Relaxed surfaces of MnMg2Pd6 (Pnma)

Miller indices refer to the conventional cell with roughly a = 5.4 Å, b = 12.4 Å, c = 8.0 Å. A slab's termination, or an adsorbate's site, needn't be the most stable one. Unless it was free, the lattice is the bulk crystal's, which may come from another functional.

A (011) slab (16 Mg, 8 Mn and 48 Pd atoms), relaxed in r2SCAN with the first 24 atoms held:
72
Lattice="5.4685 0 0 0 14.7496 0 0 0 25.8048" pbc="T T F"
Mn 1.851 2.148 11.69
Pd 0.844 4.613 11.71
Pd 2.328 7.077 11.673
Mn 0.883 9.522 11.69
Pd 1.89 11.988 11.71
Pd 0.406 14.452 11.673
Pd 4.637 2.244 11.836
Pd 3.566 9.619 11.836
Mg 3.624 4.723 11.878
Pd 5.063 7.202 11.863
Mg 4.579 12.098 11.878
Pd 3.14 14.577 11.863
Pd 2.32 3.617 13.927
Mg 0.889 6.079 13.942
Pd 0.414 10.992 13.927
Mg 1.845 13.453 13.942
Pd 0.844 1.186 13.961
Pd 1.89 8.561 13.961
Mg 3.624 1.296 14.128
Pd 5.054 3.758 14.142
Pd 3.578 6.189 14.109
Mg 4.579 8.671 14.128
Pd 3.149 11.133 14.142
Pd 4.625 13.563 14.109
Mg 0.895 1.614 7.16
Mg 1.838 8.989 7.16
Pd 1.856 4.139 7.267
Mg 4.542 4.249 7.308
Pd 0.442 6.577 7.254
Pd 0.878 11.513 7.267
Mg 3.659 11.624 7.308
Pd 2.291 13.952 7.254
Pd 3.607 1.711 7.39
Pd 3.179 6.676 7.4
Pd 4.594 9.085 7.39
Pd 5.023 14.051 7.4
Pd 0.377 3.101 9.407
Mg 1.849 5.595 9.438
Pd 2.356 10.476 9.407
Mg 0.884 12.969 9.438
Pd 1.877 0.695 9.484
Pd 0.856 8.069 9.484
Mn 4.574 0.778 9.622
Pd 3.126 3.226 9.623
Pd 4.626 5.679 9.595
Mn 3.628 8.153 9.622
Pd 5.076 10.601 9.623
Pd 3.576 13.054 9.595
Pd 2.337 0.183 16.215
Mg 0.901 2.654 16.193
Pd 1.907 5.141 16.214
Pd 0.398 7.557 16.215
Mg 1.834 10.029 16.193
Pd 0.828 12.515 16.214
Pd 5.078 0.31 16.422
Pd 3.598 2.757 16.358
Mn 4.596 5.224 16.378
Pd 3.125 7.685 16.422
Pd 4.605 10.131 16.358
Mn 3.608 12.599 16.378
Pd 1.868 1.713 18.449
Pd 0.452 4.162 18.415
Mn 1.81 6.575 18.436
Pd 0.868 9.087 18.449
Pd 2.283 11.537 18.415
Mn 0.925 13.95 18.436
Pd 3.175 4.27 18.545
Pd 5.029 11.644 18.545
Pd 4.602 6.671 18.565
Pd 3.601 14.046 18.565
Mg 4.585 1.815 18.681
Mg 3.618 9.19 18.681

A (011) slab (16 Mg, 8 Mn and 48 Pd atoms), relaxed in r2SCAN:
72
Lattice="5.4685 0 0 0 14.7496 0 0 0 25.8112" pbc="T T F"
Pd 0.883 0.176 7.238
Pd 1.853 7.55 7.237
Mg 3.653 0.299 7.278
Pd 2.283 2.647 7.252
Mn 0.895 5.051 7.255
Mg 4.551 7.672 7.277
Pd 0.451 10.021 7.253
Mn 1.839 12.425 7.255
Pd 5.024 2.744 7.381
Pd 3.593 5.144 7.363
Pd 3.179 10.119 7.381
Pd 4.61 12.519 7.364
Mg 0.877 1.634 9.428
Pd 0.37 6.542 9.386
Mg 1.856 9.008 9.428
Pd 2.365 13.917 9.386
Pd 1.871 4.106 9.49
Pd 0.862 11.48 9.49
Pd 3.57 1.721 9.589
Mg 4.558 4.212 9.629
Pd 3.123 6.677 9.6
Pd 4.631 9.096 9.589
Mg 3.644 11.586 9.629
Pd 5.081 14.053 9.6
Pd 1.898 0.689 11.711
Pd 0.402 3.108 11.708
Mg 1.835 5.594 11.683
Pd 0.836 8.064 11.711
Pd 2.332 10.483 11.708
Mg 0.9 12.969 11.683
Pd 4.612 5.7 11.835
Pd 3.591 13.075 11.835
Mn 4.584 0.787 11.851
Pd 3.136 3.222 11.894
Mn 3.618 8.162 11.85
Pd 5.067 10.597 11.893
Pd 2.333 7.084 13.918
Pd 0.401 14.458 13.917
Mn 1.85 2.144 13.96
Pd 0.857 4.606 13.976
Mn 0.884 9.519 13.961
Pd 1.877 11.981 13.976
Pd 4.633 2.242 14.1
Mg 3.634 4.712 14.128
Pd 5.066 7.198 14.103
Pd 3.57 9.617 14.1
Mg 4.569 12.086 14.128
Pd 3.137 14.573 14.103
Pd 0.835 1.21 16.222
Pd 2.347 3.628 16.211
Mg 0.91 6.094 16.182
Pd 1.897 8.585 16.222
Pd 0.388 11.004 16.212
Mg 1.824 13.469 16.182
Pd 3.597 6.2 16.321
Pd 4.606 13.575 16.321
Mg 3.611 1.297 16.383
Pd 5.099 3.764 16.426
Mg 4.591 8.672 16.383
Pd 3.104 11.138 16.425
Pd 2.29 0.187 18.43
Pd 1.876 5.162 18.447
Pd 0.445 7.562 18.43
Pd 0.858 12.537 18.449
Mg 0.918 2.632 18.534
Mg 1.817 10.009 18.534
Pd 5.017 0.284 18.559
Pd 3.617 2.756 18.573
Mn 4.573 5.256 18.557
Pd 3.185 7.66 18.558
Pd 4.587 10.131 18.574
Mn 3.63 12.63 18.557

A (010) slab (8 Mg, 4 Mn and 24 Pd atoms), relaxed in r2SCAN:
36
Lattice="5.4685 0 0 0 8.0957 0 0 0 24.5848" pbc="T T F"
Mg 4.46 4.842 7.063
Mg 1.726 7.302 7.063
Pd 2.469 1.832 7.233
Pd 5.203 2.216 7.233
Pd 1.742 4.521 7.232
Pd 4.477 7.622 7.232
Pd 0.306 5.943 9.126
Pd 3.041 6.2 9.126
Pd 0.874 0.579 9.198
Pd 3.608 3.469 9.198
Mn 3.637 0.817 9.274
Mn 0.903 3.231 9.274
Pd 1.878 4.655 11.244
Mg 4.563 4.831 11.244
Mg 1.829 7.313 11.244
Pd 4.612 7.488 11.244
Pd 2.331 1.923 11.275
Pd 5.065 2.125 11.275
Pd 0.857 0.607 13.34
Mg 3.64 0.783 13.341
Mg 0.906 3.265 13.341
Pd 3.591 3.44 13.34
Pd 0.403 5.971 13.31
Pd 3.137 6.173 13.31
Mn 4.566 4.864 15.31
Mn 1.831 7.279 15.31
Pd 1.86 4.627 15.386
Pd 4.594 7.516 15.386
Pd 2.428 1.896 15.458
Pd 5.162 2.152 15.458
Pd 0.992 0.474 17.353
Pd 3.726 3.574 17.353
Pd 0.266 5.88 17.352
Pd 3 6.264 17.352
Mg 3.743 0.793 17.521
Mg 1.008 3.254 17.521

A (001) slab (16 Mg, 8 Mn and 48 Pd atoms), relaxed in r2SCAN:
72
Lattice="5.4685 0 0 0 12.3292 0 0 0 29.3334" pbc="T T F"
Pd 1.794 3.082 7.292
Pd 1.787 7.173 7.307
Pd 1.787 11.321 7.307
Mg 4.494 7.175 7.38
Mg 4.494 11.319 7.38
Mn 4.488 3.082 7.488
Pd 0.395 1.048 8.49
Pd 0.395 5.117 8.49
Pd 0.399 9.247 8.462
Pd 3.136 1.04 8.631
Pd 3.136 5.125 8.631
Pd 3.142 9.247 8.614
Mn 1.847 3.082 9.841
Mg 1.838 7.21 9.857
Mg 1.838 11.284 9.857
Pd 4.604 7.208 10.02
Pd 4.604 11.285 10.02
Pd 4.613 3.082 10.06
Pd 0.828 1.03 11.224
Pd 0.828 5.135 11.224
Pd 0.816 9.247 11.24
Mg 3.604 1.019 11.388
Mg 3.604 5.145 11.388
Mn 3.6 9.247 11.38
Pd 2.324 3.082 12.503
Pd 2.318 7.214 12.533
Pd 2.318 11.279 12.533
Pd 5.052 7.212 12.746
Pd 5.052 11.282 12.746
Pd 5.061 3.082 12.782
Mg 0.893 1.029 13.886
Mg 0.893 5.136 13.886
Mn 0.88 9.247 13.889
Pd 3.581 1.036 14.072
Pd 3.581 5.129 14.072
Pd 3.572 9.247 14.058
Pd 1.897 3.082 15.275
Pd 1.888 7.201 15.261
Pd 1.888 11.293 15.261
Mn 4.588 3.082 15.445
Mg 4.575 7.193 15.447
Mg 4.575 11.301 15.447
Pd 0.417 1.047 16.587
Pd 0.417 5.117 16.587
Pd 0.407 9.247 16.551
Pd 3.151 1.05 16.8
Pd 3.151 5.115 16.8
Pd 3.144 9.247 16.83
Mg 1.865 7.184 17.945
Mg 1.865 11.31 17.945
Mn 1.869 3.082 17.953
Pd 4.652 3.082 18.093
Pd 4.64 7.195 18.11
Pd 4.64 11.299 18.11
Pd 0.865 1.044 19.313
Pd 0.865 5.121 19.313
Pd 0.856 9.247 19.274
Mg 3.63 1.045 19.477
Mg 3.63 5.119 19.477
Mn 3.622 9.247 19.492
Pd 2.326 3.082 20.719
Pd 2.332 7.205 20.703
Pd 2.332 11.289 20.703
Pd 5.073 7.212 20.843
Pd 5.073 11.281 20.843
Pd 5.07 3.082 20.872
Mn 0.98 9.247 21.845
Mg 0.974 1.011 21.954
Pd 3.682 1.008 22.026
Mg 0.974 5.154 21.954
Pd 3.682 5.157 22.026
Pd 3.675 9.247 22.041

A (100) slab (16 Mg, 8 Mn and 48 Pd atoms), relaxed in r2SCAN:
72
Lattice="8.0957 0 0 0 12.3292 0 0 0 24.4454" pbc="T T F"
Pd 6.226 3.082 7.27
Pd 6.175 7.25 7.305
Pd 6.175 11.244 7.305
Pd 3.425 3.082 7.707
Mg 0.788 7.205 7.652
Pd 3.457 7.221 7.736
Mg 0.788 11.289 7.652
Pd 3.457 11.273 7.736
Mn 0.772 3.082 7.752
Mg 4.845 1.03 8.536
Mg 4.845 5.135 8.536
Mn 4.842 9.247 8.615
Pd 7.483 1.017 8.66
Pd 7.483 5.148 8.66
Pd 7.476 9.247 8.709
Pd 2.096 1.022 8.997
Pd 2.096 5.142 8.997
Pd 2.099 9.247 9.005
Pd 5.945 3.082 9.919
Pd 5.947 7.208 9.95
Pd 5.947 11.286 9.95
Pd 0.616 3.082 10.34
Mn 3.262 3.082 10.327
Pd 0.595 7.198 10.313
Pd 0.595 11.296 10.313
Mg 3.254 7.206 10.383
Mg 3.254 11.288 10.383
Mg 7.302 1.031 11.341
Mg 7.302 5.134 11.341
Pd 4.634 1.041 11.384
Pd 4.634 5.124 11.384
Pd 4.661 9.247 11.437
Mn 7.312 9.247 11.354
Pd 1.913 1.038 11.78
Pd 1.913 5.126 11.78
Pd 1.898 9.247 11.795
Pd 6.198 3.082 12.651
Pd 6.182 7.203 12.665
Pd 6.182 11.291 12.665
Pd 3.434 3.082 13.009
Mn 0.784 3.082 13.091
Mg 0.794 7.195 13.105
Pd 3.462 7.205 13.062
Mg 0.794 11.299 13.105
Pd 3.462 11.289 13.062
Mg 4.842 1.041 14.063
Pd 7.501 1.033 14.132
Mg 4.842 5.123 14.063
Pd 7.501 5.131 14.132
Mn 4.834 9.247 14.118
Pd 7.48 9.247 14.105
Pd 2.149 1.044 14.495
Pd 2.149 5.121 14.495
Pd 2.151 9.247 14.527
Pd 5.997 3.082 15.441
Pd 6 7.187 15.448
Pd 6 11.307 15.448
Pd 0.62 3.082 15.737
Mn 3.254 3.082 15.831
Pd 0.612 7.181 15.785
Pd 0.612 11.312 15.785
Mg 3.25 7.194 15.909
Mg 3.25 11.3 15.909
Pd 4.639 1.057 16.71
Pd 4.639 5.108 16.71
Pd 4.67 9.247 16.739
Mn 7.324 9.247 16.693
Mg 7.308 1.04 16.793
Mg 7.308 5.124 16.793
Pd 1.921 1.085 17.14
Pd 1.921 5.079 17.14
Pd 1.87 9.247 17.176
